Relaxed structures: In0.5Ga0.5P/In0.6875Al0.125Ga0.1875P on GaAs(001)

Each layer is strained to the substrate's lattice, and an alloy is one quasirandom cell.

Bulk In0.6875Al0.125Ga0.1875P, strained in its (001) plane (2 Al, 3 Ga, 11 In and 16 P atoms), relaxed in r2SCAN+rVV10:
32
Lattice="7.9917 0 0 0 7.9917 0 0 0 11.68" pbc="T T T"
In 4.029 4.027 0.729
In 7.945 4.037 0.725
Ga 4.034 7.951 0.733
In 7.955 7.958 0.725
P 2.108 7.974 2.095
P 2.001 4 2.19
P 5.884 7.89 2.213
P 5.976 4.099 2.31
In 2.07 1.968 3.678
In 5.941 1.976 3.675
In 2.056 6.013 3.677
Al 5.937 6.015 3.677
P 7.891 6.011 4.989
P 0 1.991 5.108
P 4.097 5.993 5.2
P 4.022 1.995 5.318
Al 4.027 4.029 6.584
In 7.951 4.039 6.571
Ga 4.034 7.954 6.579
In 7.957 7.956 6.569
P 2.101 4.006 7.939
P 2.097 7.979 7.914
P 5.897 7.897 8.031
P 5.878 4.1 8.057
In 2.057 1.98 9.462
In 5.945 1.986 9.464
In 2.042 6.009 9.464
Ga 5.934 6.016 9.464
P 7.884 5.999 10.805
P 7.988 2.003 10.921
P 4.09 6.088 10.948
P 4.012 1.895 11.065

A superlattice of the two layers (3 Al, 16 Ga, 29 In and 48 P atoms), relaxed in r2SCAN:
96
Lattice="7.9917 0 0 0 7.9917 0 0 0 34.5146" pbc="T T T"
Ga 4.025 4.028 0.643
Ga 7.954 4.04 0.615
Ga 4.033 7.955 0.681
In 7.958 7.962 0.715
P 1.99 4.028 1.884
P 5.992 4.081 2
P 2.118 7.977 2.034
P 5.874 7.9 2.15
In 5.958 2.041 3.513
In 2.043 2.054 3.468
Ga 5.951 5.946 3.472
In 2.032 5.953 3.512
P 7.87 5.989 4.838
P 0.016 1.995 4.957
P 4.111 5.882 4.962
P 3.988 2.115 5.081
Ga 4.035 4.037 6.433
In 7.956 4.031 6.424
In 7.948 7.949 6.427
In 4.03 7.959 6.429
P 2.105 4.108 7.784
P 5.887 4 7.897
P 1.992 7.879 7.908
P 5.989 0.007 8.022
In 2.03 2.038 9.25
Ga 2.034 5.95 9.246
Ga 5.952 2.044 9.269
Ga 5.961 5.959 9.257
P 0.002 5.872 10.506
P 7.881 2.129 10.611
P 3.997 5.986 10.616
P 4.098 2.005 10.722
In 7.96 7.964 11.928
Ga 4.02 4.029 11.987
Ga 7.951 4.037 11.995
Ga 4.032 7.958 11.972
P 2.09 0.014 13.284
P 2.002 3.991 13.253
P 5.971 4.11 13.364
P 5.907 7.882 13.394
In 2.038 2.002 14.823
In 5.963 1.999 14.787
In 2.024 5.998 14.786
Ga 5.953 6 14.808
P 7.89 5.996 16.158
P 7.978 2.001 16.281
P 4.085 6.07 16.26
P 4.023 1.906 16.383
In 4.029 4.026 17.745
Ga 4.037 7.948 17.717
In 7.945 4.037 17.753
In 7.957 7.955 17.751
P 2.12 7.971 19.099
P 2.005 3.996 19.207
P 5.875 7.884 19.218
P 5.972 4.099 19.327
In 2.077 1.962 20.686
In 5.942 1.97 20.678
In 2.062 6.012 20.685
Al 5.937 6.015 20.687
P 7.894 6.012 21.992
P 0.002 1.987 22.109
P 4.099 5.99 22.207
P 4.026 1.992 22.324
Al 4.028 4.025 23.585
In 7.953 4.036 23.57
Ga 4.035 7.952 23.58
In 7.96 7.956 23.574
P 2.104 4.004 24.939
P 2.101 7.976 24.914
P 5.897 7.894 25.03
P 5.878 4.097 25.056
In 2.066 1.976 26.46
In 5.945 1.983 26.459
In 2.047 6.007 26.462
Ga 5.933 6.015 26.46
P 7.886 5.998 27.789
P 0 1.999 27.905
P 4.092 6.091 27.951
P 4.017 1.886 28.068
In 4.028 4.024 29.4
In 7.946 4.036 29.38
Ga 4.037 7.949 29.429
In 7.959 7.957 29.385
P 1.993 4.001 30.847
P 2.091 7.973 30.777
P 5.91 7.888 30.896
P 5.983 4.097 30.966
In 2.037 1.981 32.345
In 5.969 1.986 32.34
In 2.028 6.001 32.346
Al 5.964 6 32.344
P 7.891 5.938 33.714
P 7.986 2.07 33.83
P 4.096 6.004 33.812
P 4.016 1.984 33.927
